Relaxed structures from a DFT study of these cases:
- a 2-atom Co cluster on bare tetragonal W2N(001), of the β-Mo2N type
- a single Co adatom on bare tetragonal W2N(001), of the β-Mo2N type
- a 3-atom Co cluster on bare tetragonal W2N(001), of the β-Mo2N type

They can include metastable forms and reference structures, such as a clean host or a free molecule. Learned potentials proposed many of the starting structures, and made any amorphous part.

A slab (CoN32W64), relaxed in PBEsol with the first 48 atoms held:
97
Lattice="12.1025 0 0 0 12.1025 0 0 0 24.8" pbc="T T F"
W 3.026 0 2
W 9.077 0 2
W 0 3.026 2
W 6.051 3.026 2
W 3.026 6.051 2
W 9.077 6.051 2
W 0 9.077 2
W 6.051 9.077 2
N 4.538 1.513 2.143
N 10.59 1.513 2.143
N 1.513 4.538 2.143
N 7.564 4.538 2.143
N 4.538 7.564 2.143
N 10.59 7.564 2.143
N 1.513 10.59 2.143
N 7.564 10.59 2.143
W 0 0 2.286
W 6.051 0 2.286
W 3.026 3.026 2.286
W 9.077 3.026 2.286
W 0 6.051 2.286
W 6.051 6.051 2.286
W 3.026 9.077 2.286
W 9.077 9.077 2.286
W 1.513 1.513 3.96
W 7.564 1.513 3.96
W 4.538 4.538 3.96
W 10.59 4.538 3.96
W 1.513 7.564 3.96
W 7.564 7.564 3.96
W 4.538 10.59 3.96
W 10.59 10.59 3.96
N 3.026 0 4.103
N 9.077 0 4.103
N 0 3.026 4.103
N 6.051 3.026 4.103
N 3.026 6.051 4.103
N 9.077 6.051 4.103
N 0 9.077 4.103
N 6.051 9.077 4.103
W 4.538 1.513 4.246
W 10.59 1.513 4.246
W 1.513 4.538 4.246
W 7.564 4.538 4.246
W 4.538 7.564 4.246
W 10.59 7.564 4.246
W 1.513 10.59 4.246
W 7.564 10.59 4.246
W 0.001 0.006 6.122
N 1.514 1.516 6.059
N 7.558 1.519 6.07
W 3.073 2.989 6.092
W 9.053 3.019 6.123
N 4.53 4.554 6.063
N 10.605 4.56 6.079
W 6.046 6.058 6.131
N 1.512 7.566 6.094
N 7.565 7.559 6.063
W 3.03 9.066 6.131
W 9.034 9.102 6.1
N 4.542 10.584 6.067
N 10.581 10.594 6.058
W 6.05 12.092 6.117
W 0.019 6.059 6.237
W 3.031 0.001 6.312
W 6.044 3.011 6.316
W 12.08 3.022 6.311
W 9.074 6.027 6.342
W 3.039 6.099 6.349
W -0.001 9.11 6.306
W 6.049 9.076 6.326
W 9.047 12.088 6.307
W 10.573 1.495 7.947
W 1.591 4.434 7.908
W 4.539 1.5 7.967
W 7.539 4.535 7.962
W 4.558 7.56 7.979
W 1.517 10.644 7.952
W 7.562 10.589 7.973
W 10.561 10.646 8.048
W 1.504 1.501 8.051
W 7.515 1.465 8.066
W 10.415 4.349 8.08
W 4.543 4.525 8.057
W 7.562 7.548 8.061
W 10.617 7.724 8.059
W 1.534 7.782 8.148
W 4.541 10.614 8.06
N 12.093 0.007 8.326
N 3.084 2.96 8.334
N 6.047 6.046 8.338
N 9.027 9.118 8.316
N 6.033 12.084 8.338
N 8.95 2.912 8.384
N 3.094 9.138 8.353
Co 0.003 5.755 8.892
N 12.077 7.523 9.311

A slab (CoN32W64, net moment 0.9 μB), relaxed in r2SCAN+rVV10 with the first 48 atoms held:
97
Lattice="12.1025 0 0 0 12.1025 0 0 0 24.8" pbc="T T F"
W 3.026 0 2
W 9.077 0 2
W 0 3.026 2
W 6.051 3.026 2
W 3.026 6.051 2
W 9.077 6.051 2
W 0 9.077 2
W 6.051 9.077 2
N 4.538 1.513 2.143
N 10.59 1.513 2.143
N 1.513 4.538 2.143
N 7.564 4.538 2.143
N 4.538 7.564 2.143
N 10.59 7.564 2.143
N 1.513 10.59 2.143
N 7.564 10.59 2.143
W 0 0 2.286
W 6.051 0 2.286
W 3.026 3.026 2.286
W 9.077 3.026 2.286
W 0 6.051 2.286
W 6.051 6.051 2.286
W 3.026 9.077 2.286
W 9.077 9.077 2.286
W 1.513 1.513 3.96
W 7.564 1.513 3.96
W 4.538 4.538 3.96
W 10.59 4.538 3.96
W 1.513 7.564 3.96
W 7.564 7.564 3.96
W 4.538 10.59 3.96
W 10.59 10.59 3.96
N 3.026 0 4.103
N 9.077 0 4.103
N 0 3.026 4.103
N 6.051 3.026 4.103
N 3.026 6.051 4.103
N 9.077 6.051 4.103
N 0 9.077 4.103
N 6.051 9.077 4.103
W 4.538 1.513 4.246
W 10.59 1.513 4.246
W 1.513 4.538 4.246
W 7.564 4.538 4.246
W 4.538 7.564 4.246
W 10.59 7.564 4.246
W 1.513 10.59 4.246
W 7.564 10.59 4.246
W 0.002 0.003 6.128
N 1.515 1.516 6.063
N 7.564 1.522 6.075
W 3.071 2.992 6.085
W 9.056 3.018 6.124
N 4.532 4.554 6.066
N 10.612 4.566 6.081
W 6.046 6.058 6.135
N 1.517 7.569 6.091
N 7.564 7.561 6.068
W 3.032 9.061 6.132
W 9.037 9.097 6.101
N 4.545 10.585 6.073
N 10.582 10.593 6.062
W 6.05 12.09 6.128
W 0.022 6.063 6.243
W 3.033 0.005 6.33
W 6.038 3.003 6.333
W 12.08 3.027 6.327
W 6.049 9.076 6.347
W 12.098 9.103 6.327
W 9.039 12.078 6.325
W 9.08 6.027 6.358
W 3.04 6.098 6.366
W 10.573 1.497 7.945
W 1.577 4.449 7.924
W 1.519 10.636 7.948
W 4.532 1.506 7.974
W 7.541 4.535 7.963
W 4.556 7.558 7.981
W 7.569 10.583 7.981
W 1.495 1.495 8.063
W 7.508 1.46 8.079
W 10.415 4.349 8.096
W 4.544 4.523 8.07
W 7.57 7.54 8.074
W 10.634 7.702 8.072
W 4.533 10.612 8.074
W 10.557 10.649 8.062
W 1.513 7.757 8.167
N 3.069 2.967 8.339
N 9.039 9.104 8.336
N 12.093 0.001 8.353
N 8.947 2.909 8.408
N 6.046 6.044 8.362
N 3.081 9.122 8.37
N 6.027 12.076 8.366
Co 12.098 5.728 9.002
N 12.075 7.543 9.354

A slab (CoN32W64, net moment 0.4 μB), relaxed in RPBE with the first 48 atoms held:
97
Lattice="12.1025 0 0 0 12.1025 0 0 0 24.8" pbc="T T F"
W 3.026 0 2
W 9.077 0 2
W 0 3.026 2
W 6.051 3.026 2
W 3.026 6.051 2
W 9.077 6.051 2
W 0 9.077 2
W 6.051 9.077 2
N 4.538 1.513 2.143
N 10.59 1.513 2.143
N 1.513 4.538 2.143
N 7.564 4.538 2.143
N 4.538 7.564 2.143
N 10.59 7.564 2.143
N 1.513 10.59 2.143
N 7.564 10.59 2.143
W 0 0 2.286
W 6.051 0 2.286
W 3.026 3.026 2.286
W 9.077 3.026 2.286
W 0 6.051 2.286
W 6.051 6.051 2.286
W 3.026 9.077 2.286
W 9.077 9.077 2.286
W 1.513 1.513 3.96
W 7.564 1.513 3.96
W 4.538 4.538 3.96
W 10.59 4.538 3.96
W 1.513 7.564 3.96
W 7.564 7.564 3.96
W 4.538 10.59 3.96
W 10.59 10.59 3.96
N 3.026 0 4.103
N 9.077 0 4.103
N 0 3.026 4.103
N 6.051 3.026 4.103
N 3.026 6.051 4.103
N 9.077 6.051 4.103
N 0 9.077 4.103
N 6.051 9.077 4.103
W 4.538 1.513 4.246
W 10.59 1.513 4.246
W 1.513 4.538 4.246
W 7.564 4.538 4.246
W 4.538 7.564 4.246
W 10.59 7.564 4.246
W 1.513 10.59 4.246
W 7.564 10.59 4.246
N 1.514 1.513 6.12
N 7.558 1.517 6.133
N 4.529 4.554 6.128
N 10.605 4.559 6.144
N 7.566 7.556 6.129
N 4.543 10.582 6.13
N 10.578 10.592 6.119
W 0.001 0.002 6.197
W 3.068 2.997 6.163
W 9.061 3.02 6.193
W 6.049 6.055 6.208
N 1.508 7.567 6.158
W 3.029 9.067 6.205
W 9.041 9.09 6.182
W 6.052 12.092 6.195
W 0.015 6.065 6.345
W 3.032 -0.001 6.395
W 6.045 3.015 6.403
W 12.087 3.024 6.397
W 9.076 6.023 6.438
W 3.031 6.093 6.447
W 0.001 9.107 6.393
W 6.048 9.072 6.415
W 9.052 12.09 6.39
W 4.538 1.502 8.078
W 10.579 1.5 8.059
W 1.561 4.441 8.055
W 7.547 4.539 8.081
W 4.549 7.556 8.094
W 1.521 10.634 8.064
W 7.562 10.59 8.084
W 1.512 1.503 8.153
W 7.527 1.474 8.172
W 10.441 4.359 8.203
W 4.537 4.525 8.166
W 7.568 7.549 8.17
W 10.64 7.707 8.194
W 4.544 10.613 8.167
W 10.568 10.639 8.15
W 1.514 7.758 8.268
N 12.098 0.007 8.474
N 8.966 2.928 8.546
N 3.074 2.972 8.49
N 6.047 6.043 8.492
N 3.088 9.129 8.5
N 9.035 9.111 8.469
N 6.037 12.09 8.495
Co 0.004 5.726 9.199
N 12.086 7.538 9.504

A slab (Co2N32W64), relaxed in PBEsol with the first 48 atoms held:
98
Lattice="12.1025 0 0 0 12.1025 0 0 0 24.8" pbc="T T F"
W 3.026 0 2
W 9.077 0 2
W 0 3.026 2
W 6.051 3.026 2
W 3.026 6.051 2
W 9.077 6.051 2
W 0 9.077 2
W 6.051 9.077 2
N 4.538 1.513 2.143
N 10.59 1.513 2.143
N 1.513 4.538 2.143
N 7.564 4.538 2.143
N 4.538 7.564 2.143
N 10.59 7.564 2.143
N 1.513 10.59 2.143
N 7.564 10.59 2.143
W 0 0 2.286
W 6.051 0 2.286
W 3.026 3.026 2.286
W 9.077 3.026 2.286
W 0 6.051 2.286
W 6.051 6.051 2.286
W 3.026 9.077 2.286
W 9.077 9.077 2.286
W 1.513 1.513 3.96
W 7.564 1.513 3.96
W 4.538 4.538 3.96
W 10.59 4.538 3.96
W 1.513 7.564 3.96
W 7.564 7.564 3.96
W 4.538 10.59 3.96
W 10.59 10.59 3.96
N 3.026 0 4.103
N 9.077 0 4.103
N 0 3.026 4.103
N 6.051 3.026 4.103
N 3.026 6.051 4.103
N 9.077 6.051 4.103
N 0 9.077 4.103
N 6.051 9.077 4.103
W 4.538 1.513 4.246
W 10.59 1.513 4.246
W 1.513 4.538 4.246
W 7.564 4.538 4.246
W 4.538 7.564 4.246
W 10.59 7.564 4.246
W 1.513 10.59 4.246
W 7.564 10.59 4.246
N 7.557 7.566 6.047
N 10.605 10.563 6.049
N 1.508 1.514 6.057
N 7.557 1.489 6.134
W 9.112 2.997 6.145
W 2.996 3.062 6.097
N 10.593 4.529 6.065
N 4.516 4.56 6.053
W 0.026 6.049 6.116
W 6.032 6.062 6.114
N 1.522 7.557 6.063
W 9.138 9.03 6.075
W 3.029 9.076 6.122
N 4.537 10.586 6.077
W 12.088 12.095 6.13
W 6.066 12.093 6.241
W 9.119 0 6.338
W 0.031 3.069 6.312
W 6.017 3.052 6.277
W 3.019 6.048 6.333
W 9.141 6.096 6.282
W 5.962 9.024 6.307
W 0.02 9.064 6.319
W 2.98 12.083 6.309
W 7.594 10.392 7.934
W 1.474 1.533 8.05
W 10.593 1.572 8.048
W 1.528 4.531 7.978
W 7.597 4.657 7.952
W 4.54 7.545 7.976
W 7.584 7.522 8.04
W 10.604 7.559 7.972
W 1.477 10.582 7.966
W 4.434 1.476 8.05
W 7.558 1.951 8.137
W 4.592 4.499 8.052
W 10.64 4.63 8.059
W 1.507 7.569 8.057
W 4.386 10.574 8.134
W 10.63 10.647 8.094
N 0.035 0.016 8.319
N 3.008 3.058 8.313
N 6.03 6.064 8.33
N 2.991 9.032 8.347
N 9.156 8.984 8.268
N 9.181 3.232 8.36
N 0.051 6.077 8.35
Co 8.818 0.084 8.859
Co 6.402 0.018 8.951
N 4.627 0.01 9.313

A slab (Co2N32W64, net moment 2.9 μB), relaxed in r2SCAN+rVV10 with the first 48 atoms held:
98
Lattice="12.1025 0 0 0 12.1025 0 0 0 24.8" pbc="T T F"
W 3.026 0 2
W 9.077 0 2
W 0 3.026 2
W 6.051 3.026 2
W 3.026 6.051 2
W 9.077 6.051 2
W 0 9.077 2
W 6.051 9.077 2
N 4.538 1.513 2.143
N 10.59 1.513 2.143
N 1.513 4.538 2.143
N 7.564 4.538 2.143
N 4.538 7.564 2.143
N 10.59 7.564 2.143
N 1.513 10.59 2.143
N 7.564 10.59 2.143
W 0 0 2.286
W 6.051 0 2.286
W 3.026 3.026 2.286
W 9.077 3.026 2.286
W 0 6.051 2.286
W 6.051 6.051 2.286
W 3.026 9.077 2.286
W 9.077 9.077 2.286
W 1.513 1.513 3.96
W 7.564 1.513 3.96
W 4.538 4.538 3.96
W 10.59 4.538 3.96
W 1.513 7.564 3.96
W 7.564 7.564 3.96
W 4.538 10.59 3.96
W 10.59 10.59 3.96
N 3.026 0 4.103
N 9.077 0 4.103
N 0 3.026 4.103
N 6.051 3.026 4.103
N 3.026 6.051 4.103
N 9.077 6.051 4.103
N 0 9.077 4.103
N 6.051 9.077 4.103
W 4.538 1.513 4.246
W 10.59 1.513 4.246
W 1.513 4.538 4.246
W 7.564 4.538 4.246
W 4.538 7.564 4.246
W 10.59 7.564 4.246
W 1.513 10.59 4.246
W 7.564 10.59 4.246
N 1.506 1.515 6.06
N 7.538 1.49 6.09
W 9.103 3.029 6.123
W 3.005 3.057 6.103
N 10.584 4.537 6.07
N 4.529 4.555 6.062
W 0.023 6.049 6.123
W 6.046 6.061 6.128
N 1.522 7.554 6.065
N 7.556 7.568 6.053
W 9.133 9.026 6.065
W 3.04 9.072 6.124
N 4.527 10.584 6.082
N 10.585 10.583 6.068
W -0.001 12.075 6.125
W 6.043 12.078 6.249
W 6.034 3.037 6.319
W 0.034 3.072 6.322
W 3.02 6.048 6.347
W 9.112 6.082 6.318
W 5.989 9.046 6.338
W 0.014 9.059 6.327
W 2.989 12.097 6.329
W 9.087 0.044 6.354
W 10.59 1.526 8.027
W 1.523 4.522 7.985
W 7.566 4.594 7.954
W 4.541 7.548 7.976
W 10.598 7.567 7.97
W 7.618 10.472 7.956
W 1.486 10.572 7.958
W 4.45 1.464 8.061
W 1.454 1.56 8.058
W 7.649 1.802 8.099
W 4.559 4.519 8.067
W 10.637 4.607 8.07
W 7.549 7.546 8.059
W 1.485 7.572 8.069
W 10.606 10.67 8.1
W 4.397 10.605 8.167
N 0.055 0.004 8.326
N 3.013 3.046 8.345
N 9.146 8.991 8.261
N 9.18 3.192 8.367
N 0.046 6.066 8.368
N 6.036 6.053 8.363
N 3.006 9.028 8.353
Co 6.401 0.015 9.087
Co 8.915 0.005 9.324
N 4.568 0.025 9.363

A slab (Co2N32W64, net moment 0.8 μB), relaxed in RPBE with the first 48 atoms held:
98
Lattice="12.1025 0 0 0 12.1025 0 0 0 24.8" pbc="T T F"
W 3.026 0 2
W 9.077 0 2
W 0 3.026 2
W 6.051 3.026 2
W 3.026 6.051 2
W 9.077 6.051 2
W 0 9.077 2
W 6.051 9.077 2
N 4.538 1.513 2.143
N 10.59 1.513 2.143
N 1.513 4.538 2.143
N 7.564 4.538 2.143
N 4.538 7.564 2.143
N 10.59 7.564 2.143
N 1.513 10.59 2.143
N 7.564 10.59 2.143
W 0 0 2.286
W 6.051 0 2.286
W 3.026 3.026 2.286
W 9.077 3.026 2.286
W 0 6.051 2.286
W 6.051 6.051 2.286
W 3.026 9.077 2.286
W 9.077 9.077 2.286
W 1.513 1.513 3.96
W 7.564 1.513 3.96
W 4.538 4.538 3.96
W 10.59 4.538 3.96
W 1.513 7.564 3.96
W 7.564 7.564 3.96
W 4.538 10.59 3.96
W 10.59 10.59 3.96
N 3.026 0 4.103
N 9.077 0 4.103
N 0 3.026 4.103
N 6.051 3.026 4.103
N 3.026 6.051 4.103
N 9.077 6.051 4.103
N 0 9.077 4.103
N 6.051 9.077 4.103
W 4.538 1.513 4.246
W 10.59 1.513 4.246
W 1.513 4.538 4.246
W 7.564 4.538 4.246
W 4.538 7.564 4.246
W 10.59 7.564 4.246
W 1.513 10.59 4.246
W 7.564 10.59 4.246
N 1.509 1.519 6.114
N 7.543 1.506 6.144
N 4.532 4.546 6.12
N 10.588 4.545 6.127
N 1.52 7.557 6.122
N 7.557 7.567 6.114
N 4.526 10.592 6.142
N 10.584 10.59 6.13
W 3.012 3.048 6.179
W 9.089 3.032 6.19
W 0.016 6.05 6.196
W 6.049 6.051 6.199
W 9.131 9.032 6.156
W 3.035 9.076 6.198
W 0 12.081 6.197
W 6.032 12.097 6.305
W 9.068 0.022 6.416
W 6.051 3.038 6.401
W 0.021 3.059 6.385
W 3.027 6.053 6.413
W 9.095 6.068 6.392
W 0.014 9.061 6.396
W 6.002 9.055 6.409
W 2.991 12.097 6.398
W 10.589 1.501 8.134
W 1.464 1.552 8.146
W 1.513 4.529 8.087
W 7.559 4.567 8.071
W 4.546 7.556 8.084
W 7.558 7.565 8.149
W 10.6 7.562 8.079
W 7.611 10.52 8.096
W 1.48 10.57 8.07
W 4.457 1.446 8.187
W 7.676 1.693 8.221
W 4.556 4.526 8.158
W 10.63 4.578 8.162
W 1.492 7.566 8.161
W 10.579 10.642 8.195
W 4.425 10.612 8.264
N 9.126 9.008 8.422
N 0.045 12.097 8.447
N 3.013 3.048 8.466
N 9.15 3.158 8.481
N 0.028 6.061 8.498
N 6.048 6.057 8.491
N 3.008 9.035 8.476
Co 6.397 12.093 9.385
N 4.558 0.017 9.53
Co 8.894 0.003 9.558

A slab (Co3N32W64, net moment 1 μB), relaxed in PBEsol with the first 48 atoms held:
99
Lattice="12.1025 0 0 0 12.1025 0 0 0 24.8" pbc="T T F"
W 3.026 0 2
W 9.077 0 2
W 0 3.026 2
W 6.051 3.026 2
W 3.026 6.051 2
W 9.077 6.051 2
W 0 9.077 2
W 6.051 9.077 2
N 4.538 1.513 2.143
N 10.59 1.513 2.143
N 1.513 4.538 2.143
N 7.564 4.538 2.143
N 4.538 7.564 2.143
N 10.59 7.564 2.143
N 1.513 10.59 2.143
N 7.564 10.59 2.143
W 0 0 2.286
W 6.051 0 2.286
W 3.026 3.026 2.286
W 9.077 3.026 2.286
W 0 6.051 2.286
W 6.051 6.051 2.286
W 3.026 9.077 2.286
W 9.077 9.077 2.286
W 1.513 1.513 3.96
W 7.564 1.513 3.96
W 4.538 4.538 3.96
W 10.59 4.538 3.96
W 1.513 7.564 3.96
W 7.564 7.564 3.96
W 4.538 10.59 3.96
W 10.59 10.59 3.96
N 3.026 0 4.103
N 9.077 0 4.103
N 0 3.026 4.103
N 6.051 3.026 4.103
N 3.026 6.051 4.103
N 9.077 6.051 4.103
N 0 9.077 4.103
N 6.051 9.077 4.103
W 4.538 1.513 4.246
W 10.59 1.513 4.246
W 1.513 4.538 4.246
W 7.564 4.538 4.246
W 4.538 7.564 4.246
W 10.59 7.564 4.246
W 1.513 10.59 4.246
W 7.564 10.59 4.246
W 6.006 0.014 6.08
N 1.508 1.523 6.056
N 7.583 1.533 6.095
W 3.021 3.062 6.103
N 10.601 4.542 6.071
N 4.524 4.551 6.051
W 0.024 6.027 6.097
W 6.027 6.076 6.097
N 1.527 7.551 6.051
N 7.552 7.561 6.071
W 3.03 9.04 6.103
N 4.543 10.58 6.056
N 10.571 10.57 6.095
W 0.046 12.089 6.079
W 9.103 3.006 6.237
W 9.051 9.097 6.237
W 3.026 0 6.264
W 9.077 0 6.334
W 6.035 3.041 6.291
W 0.062 3.11 6.311
W 3.026 6.051 6.334
W 9.077 6.051 6.298
W 5.989 8.993 6.311
W 0.017 9.061 6.29
W 10.814 1.471 7.939
W 7.34 10.631 7.939
W 1.612 1.536 8.047
W 4.438 1.519 7.954
W 4.569 4.506 8.046
W 1.523 4.552 7.978
W 7.606 4.58 8.04
W 10.548 7.523 8.04
W 1.482 7.596 8.046
W 4.529 7.551 7.978
W 1.613 10.583 7.954
W 4.439 10.566 8.047
W 7.192 1.435 8.101
W 10.61 4.641 8.127
W 7.543 7.462 8.127
W 10.961 10.667 8.101
N 3.04 3.089 8.339
N 6 6.033 8.331
N 0.051 6.07 8.331
N 3.012 9.014 8.339
N 0.271 0.039 8.387
N 5.781 12.064 8.387
Co 9.077 0 8.822
Co 9.066 2.58 8.96
Co 9.088 9.522 8.96
N 9.068 4.358 9.3
N 9.086 7.744 9.3

A slab (Co3N32W64, net moment 3.9 μB), relaxed in r2SCAN+rVV10 with the first 48 atoms held:
99
Lattice="12.1025 0 0 0 12.1025 0 0 0 24.8" pbc="T T F"
W 3.026 0 2
W 9.077 0 2
W 0 3.026 2
W 6.051 3.026 2
W 3.026 6.051 2
W 9.077 6.051 2
W 0 9.077 2
W 6.051 9.077 2
N 4.538 1.513 2.143
N 10.59 1.513 2.143
N 1.513 4.538 2.143
N 7.564 4.538 2.143
N 4.538 7.564 2.143
N 10.59 7.564 2.143
N 1.513 10.59 2.143
N 7.564 10.59 2.143
W 0 0 2.286
W 6.051 0 2.286
W 3.026 3.026 2.286
W 9.077 3.026 2.286
W 0 6.051 2.286
W 6.051 6.051 2.286
W 3.026 9.077 2.286
W 9.077 9.077 2.286
W 1.513 1.513 3.96
W 7.564 1.513 3.96
W 4.538 4.538 3.96
W 10.59 4.538 3.96
W 1.513 7.564 3.96
W 7.564 7.564 3.96
W 4.538 10.59 3.96
W 10.59 10.59 3.96
N 3.026 0 4.103
N 9.077 0 4.103
N 0 3.026 4.103
N 6.051 3.026 4.103
N 3.026 6.051 4.103
N 9.077 6.051 4.103
N 0 9.077 4.103
N 6.051 9.077 4.103
W 4.538 1.513 4.246
W 10.59 1.513 4.246
W 1.513 4.538 4.246
W 7.564 4.538 4.246
W 4.538 7.564 4.246
W 10.59 7.564 4.246
W 1.513 10.59 4.246
W 7.564 10.59 4.246
W 6.007 0.014 6.078
N 1.507 1.515 6.061
N 7.594 1.537 6.074
W 3.026 3.055 6.116
N 4.519 4.547 6.054
N 10.614 4.549 6.07
W 0.033 6.028 6.088
W 6.018 6.074 6.086
N 1.535 7.556 6.054
N 7.541 7.554 6.07
W 3.025 9.047 6.116
N 4.545 10.59 6.061
N 10.562 10.564 6.073
W 0.045 12.089 6.076
W 9.105 3.028 6.229
W 9.048 9.073 6.229
W 6.035 3.032 6.31
W 0.056 3.1 6.333
W 9.077 6.05 6.311
W 5.994 9.003 6.331
W 0.019 9.072 6.309
W 3.024 12.1 6.3
W 9.081 0.002 6.366
W 3.026 6.051 6.356
W 4.482 1.516 7.952
W 10.718 1.492 7.953
W 1.517 4.548 7.983
W 7.613 4.584 8.047
W 10.539 7.522 8.046
W 4.535 7.553 7.983
W 1.568 10.585 7.952
W 7.434 10.608 7.951
W 7.302 1.41 8.083
W 1.579 1.537 8.059
W 4.567 4.494 8.059
W 1.484 7.606 8.059
W 4.472 10.564 8.059
W 10.85 10.69 8.082
W 10.572 4.631 8.153
W 7.582 7.476 8.153
N 6.007 6.042 8.324
N 0.044 6.061 8.327
N 0.205 0.045 8.381
N 3.041 3.065 8.366
N 3.009 9.036 8.366
N 5.845 12.056 8.382
Co 9.067 2.628 9.108
Co 9.086 9.475 9.112
Co 9.076 -0.001 9.209
N 9.058 4.456 9.346
N 9.096 7.647 9.347

A slab (Co3N32W64), relaxed in RPBE with the first 48 atoms held:
99
Lattice="12.1025 0 0 0 12.1025 0 0 0 24.8" pbc="T T F"
W 3.026 0 2
W 9.077 0 2
W 0 3.026 2
W 6.051 3.026 2
W 3.026 6.051 2
W 9.077 6.051 2
W 0 9.077 2
W 6.051 9.077 2
N 4.538 1.513 2.143
N 10.59 1.513 2.143
N 1.513 4.538 2.143
N 7.564 4.538 2.143
N 4.538 7.564 2.143
N 10.59 7.564 2.143
N 1.513 10.59 2.143
N 7.564 10.59 2.143
W 0 0 2.286
W 6.051 0 2.286
W 3.026 3.026 2.286
W 9.077 3.026 2.286
W 0 6.051 2.286
W 6.051 6.051 2.286
W 3.026 9.077 2.286
W 9.077 9.077 2.286
W 1.513 1.513 3.96
W 7.564 1.513 3.96
W 4.538 4.538 3.96
W 10.59 4.538 3.96
W 1.513 7.564 3.96
W 7.564 7.564 3.96
W 4.538 10.59 3.96
W 10.59 10.59 3.96
N 3.026 0 4.103
N 9.077 0 4.103
N 0 3.026 4.103
N 6.051 3.026 4.103
N 3.026 6.051 4.103
N 9.077 6.051 4.103
N 0 9.077 4.103
N 6.051 9.077 4.103
W 4.538 1.513 4.246
W 10.59 1.513 4.246
W 1.513 4.538 4.246
W 7.564 4.538 4.246
W 4.538 7.564 4.246
W 10.59 7.564 4.246
W 1.513 10.59 4.246
W 7.564 10.59 4.246
W 6.004 0.022 6.141
N 1.514 1.52 6.115
N 7.576 1.53 6.127
N 4.527 4.545 6.11
N 10.602 4.55 6.13
N 1.525 7.557 6.11
N 7.552 7.553 6.13
N 4.537 10.582 6.115
N 10.577 10.573 6.127
W 0.048 12.08 6.141
W 3.03 3.043 6.188
W 0.023 6.038 6.167
W 6.028 6.065 6.167
W 3.021 9.059 6.188
W 9.084 3.044 6.28
W 9.069 9.059 6.281
W 3.026 0 6.379
W 9.077 0 6.411
W 6.031 3.021 6.387
W 0.035 3.081 6.401
W 3.026 6.051 6.42
W 9.077 6.051 6.38
W 6.016 9.021 6.4
W 0.021 9.082 6.387
W 1.546 1.54 8.147
W 4.508 1.525 8.063
W 10.658 1.488 8.08
W 1.516 4.538 8.086
W 4.536 7.565 8.086
W 1.544 10.578 8.063
W 4.505 10.562 8.147
W 7.495 10.614 8.079
W 7.408 1.394 8.194
W 4.552 4.508 8.151
W 7.632 4.569 8.167
W 10.569 4.614 8.249
W 7.585 7.489 8.249
W 10.521 7.533 8.167
W 1.499 7.595 8.151
W 10.747 10.708 8.194
N 6.008 6.04 8.447
N 0.043 6.062 8.447
N 0.156 0.032 8.482
N 3.034 3.046 8.498
N 3.018 9.056 8.498
N 5.895 12.071 8.482
Co 9.088 2.624 9.397
Co 9.066 9.479 9.395
Co 9.077 -0.001 9.485
N 9.068 4.457 9.509
N 9.086 7.645 9.509
